Relaxed surfaces of SiMgI4 (P2/c)

Miller indices refer to the conventional cell with roughly a = 6.8 Å, b = 8.3 Å, c = 7.2 Å, beta = 90.3°. A slab's termination, or an adsorbate's site, needn't be the most stable one. Unless it was free, the lattice is the bulk crystal's, which may come from another functional.

A (100) slab (16 I, 4 Mg and 4 Si atoms), relaxed in r2SCAN+rVV10:
24
Lattice="7.2058 0 0 0 8.3306 0 0 0 24.5613" pbc="T T F"
I 6.593 1.062 7.16
I 3.016 3.139 7.176
I 6.619 5.192 7.176
I 2.99 7.269 7.16
Si 1.801 1.025 8.854
Mg 5.404 3.13 8.854
Mg 1.801 5.201 8.854
Si 5.404 7.305 8.854
I 4.216 1.062 10.548
I 0.587 3.139 10.532
I 4.19 5.192 10.532
I 0.613 7.269 10.548
I 6.589 1.062 14.014
I 3.013 3.139 14.03
I 6.616 5.192 14.03
I 2.986 7.269 14.014
Si 1.798 1.025 15.707
Mg 5.401 3.13 15.707
Mg 1.798 5.201 15.707
Si 5.401 7.305 15.707
I 4.213 1.062 17.401
I 0.584 3.139 17.385
I 4.186 5.192 17.385
I 0.61 7.269 17.401

A (101) slab (24 I, 6 Mg and 6 Si atoms), relaxed in r2SCAN+rVV10:
36
Lattice="8.3306 0 0 0 9.9469 0 0 0 27.5501" pbc="T T F"
I 3.25 1.913 7.187
I 7.173 1.857 7.204
Si 1.058 4.104 7.647
I 3.143 5.928 7.821
I 7.246 5.903 7.842
Mg 5.197 3.935 7.905
I 1.056 9.237 9.577
I 5.229 9.19 9.683
Si 7.272 1.226 9.937
Mg 3.131 1.294 9.981
I 1.08 3.448 10.288
I 5.179 3.294 10.612
I 3.165 6.609 12.142
I 7.259 6.59 12.157
Mg 5.198 8.64 12.576
Si 1.003 8.66 12.566
I 3.095 0.746 12.859
I 7.283 0.689 12.988
I 1.047 4.035 14.562
I 5.235 3.979 14.691
Mg 3.133 6.032 14.974
Si 7.328 6.011 14.984
I 1.071 8.081 15.393
I 5.165 8.062 15.408
I 3.151 1.431 16.939
I 7.251 1.277 17.262
Mg 5.2 3.431 17.569
Si 1.058 3.498 17.614
I 3.102 5.482 17.867
I 7.275 5.435 17.973
Mg 3.133 0.79 19.645
I 5.188 8.744 19.729
I 1.084 8.768 19.708
Si 7.273 0.621 19.903
I 1.158 2.868 20.346
I 5.081 2.811 20.363

A (10-1) slab (24 I, 6 Mg and 6 Si atoms), relaxed in r2SCAN+rVV10:
36
Lattice="8.3306 0 0 0 9.9423 0 0 0 30.8434" pbc="T T F"
I 1.097 1.393 7.241
I 5.207 1.383 7.213
Si 7.282 1.32 9.024
Mg 3.148 1.627 9.189
I 7.263 4.009 9.512
I 3.165 4.379 9.631
I 5.085 1.038 11.254
I 1.17 1.061 11.31
Si 1.062 3.807 11.75
Mg 5.207 3.875 11.664
I 5.245 6.782 12.076
I 1.056 6.901 12.148
I 7.282 3.566 13.695
I 3.114 3.678 13.746
Mg 3.141 6.589 14.146
Si 7.337 6.58 14.14
I 3.165 9.431 14.646
I 7.262 9.416 14.617
I 1.069 6.244 16.227
I 5.166 6.229 16.197
Si 0.994 9.081 16.703
Mg 5.189 9.072 16.697
I 5.217 2.04 17.097
I 1.048 2.152 17.148
I 7.274 8.76 18.696
I 3.086 8.879 18.768
Si 7.269 1.912 19.094
Mg 3.124 1.843 19.18
I 7.161 4.658 19.533
I 3.246 4.681 19.59
I 5.166 1.34 21.212
I 1.068 1.709 21.331
Mg 5.183 4.091 21.654
Si 1.049 4.399 21.819
I 3.124 4.335 23.631
I 7.234 4.325 23.603

A (100) slab (24 I, 6 Mg and 6 Si atoms), relaxed in r2SCAN+rVV10 with the first 12 atoms held:
36
Lattice="7.2058 0 0 0 8.3306 0 0 0 31.4148" pbc="T T F"
I 6.589 1.062 14.014
I 3.013 3.139 14.03
I 6.616 5.192 14.03
I 2.986 7.269 14.014
Si 1.798 1.025 15.707
Mg 5.401 3.13 15.707
Mg 1.798 5.201 15.707
Si 5.401 7.305 15.707
I 4.213 1.062 17.401
I 0.584 3.139 17.385
I 4.186 5.192 17.385
I 0.61 7.269 17.401
I 6.593 1.062 7.16
I 3.016 3.139 7.176
I 6.619 5.192 7.176
I 2.99 7.269 7.16
Si 1.801 1.025 8.854
Mg 5.404 3.13 8.854
Mg 1.801 5.201 8.854
Si 5.404 7.305 8.854
I 4.216 1.062 10.548
I 0.587 3.139 10.532
I 4.19 5.192 10.532
I 0.613 7.269 10.548
I 6.586 1.062 20.867
I 3.01 3.139 20.883
I 6.613 5.192 20.883
I 2.983 7.269 20.867
Si 1.795 1.025 22.561
Mg 5.398 3.13 22.561
Mg 1.795 5.201 22.561
Si 5.398 7.305 22.561
I 0.58 3.139 24.239
I 4.183 5.192 24.239
I 4.21 1.062 24.255
I 0.607 7.269 24.255
